Relaxed structures: Fm-3m Ag(110) on P-3m1 Ge2As2Te5(0001)

5 cells of Ag(110) on 4 of Ge2As2Te5(0001), with [001] along [11-20]; the film is strained by +0.7% and −1.3% in the plane and +0.2% along its normal. The learned potential PET-MAD placed the film on the substrate, for up to three pairs of terminations. DFT then relaxed up to 6 Å on each side of the interface, with the rest of the substrate held and the rest of the film rigid, and the same atoms of each slab alone.

The interface (Ag40As16Ge16Te40), relaxed in r2SCAN+rVV10:
112
Lattice="4.111 0 0 0 14.241 0 0 0 57.6" pbc="T T F"
Te 2.057 1.187 7.289
Te 0.001 4.747 7.289
Te 2.057 8.308 7.289
Te 0.001 11.868 7.289
As 0.001 0.002 8.853
As 2.056 3.562 8.853
As 0.001 7.122 8.853
As 2.056 10.682 8.853
Te 0.004 2.375 10.679
Te 2.06 5.935 10.679
Te 0.004 9.495 10.679
Te 2.06 13.056 10.679
Ge 2.056 1.187 12.377
Ge 0 4.747 12.377
Ge 2.056 8.307 12.377
Ge 0 11.867 12.377
Te 0 0 14.151
Te 2.056 3.56 14.151
Te 0 7.12 14.151
Te 2.056 10.681 14.151
Ge 0 2.373 15.924
Ge 2.056 5.934 15.924
Ge 0 9.494 15.924
Ge 2.056 13.054 15.924
Te 2.056 1.187 17.625
Te 0 4.747 17.625
Te 2.056 8.307 17.625
Te 0 11.867 17.625
As 0 0 19.491
As 2.056 3.56 19.491
As 0 7.12 19.491
As 2.056 10.681 19.491
Te 0 2.373 21.026
Te 2.056 5.934 21.026
Te 0 9.494 21.026
Te 2.056 13.054 21.026
Te 2.056 1.187 24.161
Te 0 4.747 24.161
Te 2.056 8.307 24.161
Te 0 11.867 24.161
As 0 0 25.695
As 2.056 3.56 25.695
As 0 7.12 25.695
As 2.056 10.681 25.695
Te 0 2.373 27.561
Te 2.056 5.934 27.561
Te 0 9.494 27.561
Te 2.056 13.054 27.561
Ge 2.056 1.187 29.262
Ge 0 4.747 29.262
Ge 2.056 8.307 29.262
Ge 0 11.867 29.262
Te 0 0 31.036
Te 2.056 3.56 31.036
Te 0 7.12 31.036
Te 2.056 10.681 31.036
Ge 0 2.373 32.809
Ge 2.056 5.934 32.809
Ge 0 9.494 32.809
Ge 2.056 13.054 32.809
Te 2.053 1.171 34.53
Te 4.104 4.748 34.538
Te 4.104 11.849 34.548
Te 2.068 8.305 34.558
As 2.184 3.606 36.34
As 3.972 7.149 36.332
As 2.193 10.677 36.344
As 3.984 0.017 36.37
Te 0.01 2.362 37.919
Te 2.057 5.927 37.934
Te 4.098 9.491 38.009
Te 2.05 13.028 37.985
Ag 3.031 8.233 40.316
Ag 3.073 11.133 40.261
Ag 3.034 2.566 40.425
Ag 3.112 5.389 40.411
Ag 3.097 13.99 40.385
Ag 1.012 6.858 41.733
Ag 1.012 9.694 41.678
Ag 1.015 12.513 41.704
Ag 1.018 1.125 41.761
Ag 1.017 3.992 41.768
Ag 3.06 2.561 43.224
Ag 3.081 5.414 43.215
Ag 3.063 8.263 43.173
Ag 3.066 11.103 43.152
Ag 3.081 13.949 43.203
Ag 1.017 6.841 44.638
Ag 1.009 9.684 44.616
Ag 1.019 12.521 44.626
Ag 1.014 1.132 44.651
Ag 1.014 3.987 44.654
Ag 3.07 2.56 46.079
Ag 3.07 5.409 46.079
Ag 3.07 8.257 46.079
Ag 3.07 11.105 46.079
Ag 3.07 13.953 46.079
Ag 1.013 1.139 47.503
Ag 1.013 3.987 47.503
Ag 1.013 6.835 47.503
Ag 1.013 9.683 47.503
Ag 1.013 12.532 47.503
Ag 3.067 2.56 49.004
Ag 3.067 5.408 49.004
Ag 3.067 8.256 49.004
Ag 3.067 11.105 49.004
Ag 3.067 13.953 49.004
Ag 1.009 1.135 50.329
Ag 1.009 3.983 50.329
Ag 1.009 6.832 50.329
Ag 1.009 9.68 50.329
Ag 1.009 12.528 50.329

The strained slab of Fm-3m Ag(110) alone (Ag40), relaxed in r2SCAN+rVV10:
40
Lattice="4.111 0 0 0 14.241 0 0 0 23.04" pbc="T T F"
Ag 3.067 2.554 6.546
Ag 3.067 5.403 6.546
Ag 3.067 8.251 6.546
Ag 3.067 11.099 6.546
Ag 3.067 13.947 6.546
Ag 1.013 1.131 7.872
Ag 1.013 3.979 7.872
Ag 1.013 6.827 7.872
Ag 1.013 9.675 7.872
Ag 1.013 12.523 7.872
Ag 3.07 2.555 9.372
Ag 3.07 5.403 9.372
Ag 3.07 8.251 9.372
Ag 3.07 11.099 9.372
Ag 3.07 13.948 9.372
Ag 1.015 1.13 10.795
Ag 1.015 3.978 10.795
Ag 1.015 6.826 10.795
Ag 1.015 9.674 10.795
Ag 1.015 12.523 10.795
Ag 3.071 2.553 12.244
Ag 3.071 5.402 12.244
Ag 3.071 8.25 12.244
Ag 3.071 11.098 12.244
Ag 3.071 13.946 12.244
Ag 1.014 1.132 13.668
Ag 1.014 3.98 13.668
Ag 1.014 6.828 13.668
Ag 1.014 9.676 13.668
Ag 1.014 12.524 13.668
Ag 3.068 2.553 15.169
Ag 3.068 5.401 15.169
Ag 3.068 8.249 15.169
Ag 3.068 11.097 15.169
Ag 3.068 13.946 15.169
Ag 1.011 1.128 16.494
Ag 1.011 3.976 16.494
Ag 1.011 6.824 16.494
Ag 1.011 9.673 16.494
Ag 1.011 12.521 16.494
